Relaxed structures: Fm-3m DyH2(111) on Fm-3m Al(111)

7 cells of DyH2(111) on 12 of Al(111), with [2-31] along [1-21]; the film is strained by +0.8% and +0.8% in the plane and −0.1% along its normal. The learned potential PET-MAD placed the film on the substrate, for up to three pairs of terminations. DFT then relaxed up to 6 Å on each side of the interface, with the rest of the substrate held and the rest of the film rigid, and the same atoms of each slab alone.

The interface (72 Al, 28 Dy and 56 H atoms), relaxed in r2SCAN+rVV10:
156
Lattice="0 9.7434 0 -8.4381 -4.8717 0 0 0 38.4" pbc="T T F"
Al -5.627 -1.633 7.114
Al -7.034 0.803 7.114
Al -4.221 0.803 7.114
Al -1.408 0.803 7.114
Al -5.627 3.239 7.114
Al -2.814 3.239 7.114
Al -0.002 3.239 7.114
Al -7.034 5.675 7.114
Al -4.221 5.675 7.114
Al -1.408 5.675 7.114
Al -2.814 8.11 7.114
Al -0.002 8.111 7.114
Al -8.437 -3.252 9.433
Al -7.03 -0.816 9.433
Al -4.217 -0.816 9.433
Al -8.437 1.62 9.433
Al -5.624 1.62 9.433
Al -2.811 1.62 9.433
Al -7.03 4.056 9.433
Al -4.217 4.056 9.433
Al -1.405 4.056 9.433
Al -5.624 6.492 9.433
Al -2.811 6.492 9.433
Al -1.405 8.927 9.433
Al -7.032 -2.436 11.729
Al -4.219 -2.436 11.729
Al -5.625 0 11.729
Al -2.813 0 11.729
Al 0 0 11.729
Al -7.032 2.436 11.729
Al -4.219 2.436 11.729
Al -1.406 2.436 11.729
Al -5.625 4.872 11.729
Al -2.813 4.872 11.729
Al 0 4.872 11.729
Al -1.406 7.308 11.729
Al -7.032 -4.06 14.026
Al -5.625 -1.624 14.026
Al -2.813 -1.624 14.026
Al -7.032 0.812 14.026
Al -4.219 0.812 14.026
Al -1.406 0.812 14.026
Al -5.625 3.248 14.026
Al -2.813 3.248 14.026
Al 0 3.248 14.026
Al -4.219 5.684 14.026
Al -1.406 5.684 14.026
Al 0 8.12 14.026
Al -2.827 6.51 16.235
Al -5.682 -3.24 16.324
Al -4.244 -0.76 16.342
Al -1.418 -0.767 16.312
Al -8.431 1.616 16.329
Al -1.405 4.05 16.311
Al -4.271 4.055 16.333
Al -7.044 -0.815 16.414
Al -0.029 1.643 16.395
Al -2.837 1.659 16.41
Al -7.077 4.069 16.413
Al -5.658 1.632 16.481
Al -4.212 -2.413 18.443
Al -2.851 4.912 18.443
Al -1.434 7.281 18.448
Al -2.792 -0.051 18.664
Al -0.088 4.872 18.678
Al -5.614 4.963 18.689
Al -7.023 -2.346 18.771
Al -1.507 2.446 18.772
Al -8.414 4.825 18.773
Al -5.536 0.014 18.86
Al -7.106 2.355 18.872
Al -4.296 2.555 18.864
H -5.25 -0.398 20.906
H -7.59 2.34 20.901
H -4.051 3.001 20.919
H -2.82 6.52 21.164
Dy -4.877 -2.543 21.375
Dy -2.382 4.397 21.374
Dy -1.202 7.961 21.381
Dy -7.235 0.245 21.47
H -1.619 0.267 21.504
Dy -3.615 0.964 21.462
Dy -0.01 1.648 21.45
Dy -6.047 3.737 21.471
H -0.398 3.733 21.549
H -6.446 5.815 21.509
H -6.803 -1.81 22.244
H -3.259 -1.158 22.206
H -5.634 1.644 22.223
H -2.055 2.358 22.242
H -8.043 4.395 22.244
H -4.39 5.108 22.204
H -0.813 5.867 22.203
H -4.814 -2.55 23.666
H -7.243 0.253 23.708
H -3.617 0.95 23.706
H -0.004 1.651 23.702
H -6.03 3.748 23.709
H -2.398 4.457 23.664
H -1.24 7.917 23.666
Dy -6.816 -1.825 24.486
Dy -3.239 -1.14 24.473
Dy -5.633 1.654 24.462
Dy -2.031 2.362 24.486
Dy -8.045 4.417 24.486
Dy -4.407 5.119 24.473
Dy -0.806 5.848 24.471
H -5.229 -0.432 25.176
H -1.621 0.264 25.162
H -7.634 2.348 25.179
H -4.024 3.042 25.177
H -0.397 3.747 25.163
H -6.429 5.818 25.164
H -2.815 6.525 25.158
H -6.828 -1.828 26.676
H -3.212 -1.132 26.676
H -5.622 1.652 26.676
H -2.006 2.348 26.676
H -8.033 4.436 26.676
H -4.417 5.131 26.676
H -0.801 5.827 26.676
Dy -5.219 -0.439 27.415
Dy -1.603 0.257 27.415
Dy -7.63 2.345 27.415
Dy -4.013 3.041 27.415
Dy -0.397 3.737 27.415
Dy -6.424 5.825 27.415
Dy -2.808 6.521 27.415
H -8.436 -3.22 28.184
H -4.819 -2.524 28.184
H -7.23 0.26 28.184
H -3.614 0.956 28.184
H -6.025 3.74 28.184
H -2.408 4.436 28.184
H -1.203 7.916 28.184
H -5.22 -0.433 29.707
H -1.603 0.263 29.707
H -7.631 2.351 29.707
H -4.014 3.047 29.707
H -0.398 3.743 29.707
H -6.425 5.831 29.707
H -2.809 6.527 29.707
Dy -8.436 -3.222 30.373
Dy -4.819 -2.525 30.373
Dy -7.23 0.258 30.373
Dy -3.614 0.954 30.373
Dy -6.025 3.738 30.373
Dy -2.409 4.434 30.373
Dy -1.203 7.914 30.373
H -6.837 -1.829 31.297
H -3.221 -1.133 31.297
H -5.632 1.651 31.297
H -2.015 2.347 31.297
H -8.043 4.435 31.297
H -4.426 5.131 31.297
H -0.81 5.827 31.297

The strained slab of Fm-3m DyH2(111) alone (28 Dy and 56 H atoms), relaxed in r2SCAN+rVV10:
84
Lattice="0 9.7434 0 -8.4381 -4.8717 0 0 0 24" pbc="T T F"
H -5.221 -0.434 6.71
H -1.605 0.262 6.71
H -7.632 2.35 6.71
H -4.016 3.046 6.71
H -0.4 3.742 6.71
H -6.427 5.83 6.71
H -2.811 6.526 6.71
Dy -8.437 -3.217 7.646
Dy -4.821 -2.521 7.646
Dy -7.232 0.263 7.646
Dy -3.615 0.959 7.646
Dy -6.026 3.743 7.646
Dy -2.41 4.439 7.646
Dy -1.204 7.919 7.646
H -6.828 -1.825 8.248
H -3.211 -1.13 8.248
H -5.622 1.654 8.248
H -2.006 2.35 8.248
H -8.033 4.438 8.248
H -4.417 5.134 8.248
H -0.801 5.83 8.248
H -8.43 -3.219 9.791
H -4.814 -2.523 9.791
H -7.225 0.261 9.791
H -3.609 0.957 9.791
H -6.02 3.741 9.791
H -2.403 4.437 9.791
H -1.198 7.917 9.791
Dy -6.822 -1.825 10.514
Dy -3.205 -1.129 10.514
Dy -5.616 1.655 10.514
Dy -2 2.351 10.514
Dy -8.027 4.439 10.514
Dy -4.411 5.135 10.514
Dy -0.795 5.831 10.514
H -5.216 -0.429 11.279
H -1.599 0.267 11.279
H -7.627 2.355 11.279
H -4.01 3.051 11.279
H -0.394 3.747 11.279
H -6.421 5.835 11.279
H -2.805 6.531 11.279
H -6.828 -1.831 12.751
H -3.211 -1.135 12.751
H -5.622 1.649 12.751
H -2.006 2.345 12.751
H -8.033 4.433 12.751
H -4.417 5.129 12.751
H -0.8 5.825 12.751
Dy -5.219 -0.441 13.491
Dy -1.602 0.255 13.491
Dy -7.63 2.343 13.491
Dy -4.013 3.039 13.491
Dy -0.397 3.735 13.491
Dy -6.424 5.823 13.491
Dy -2.808 6.519 13.491
H -8.435 -3.222 14.259
H -4.819 -2.526 14.259
H -7.23 0.258 14.259
H -3.614 0.954 14.259
H -6.024 3.737 14.259
H -2.408 4.433 14.259
H -1.203 7.913 14.259
H -5.22 -0.435 15.782
H -1.603 0.261 15.782
H -7.63 2.348 15.782
H -4.014 3.044 15.782
H -0.398 3.74 15.782
H -6.425 5.828 15.782
H -2.809 6.524 15.782
Dy -8.435 -3.224 16.448
Dy -4.819 -2.528 16.448
Dy -7.23 0.256 16.448
Dy -3.614 0.952 16.448
Dy -6.025 3.736 16.448
Dy -2.408 4.432 16.448
Dy -1.203 7.911 16.448
H -6.837 -1.831 17.372
H -3.221 -1.135 17.372
H -5.632 1.649 17.372
H -2.015 2.345 17.372
H -8.043 4.432 17.372
H -4.426 5.128 17.372
H -0.81 5.824 17.372
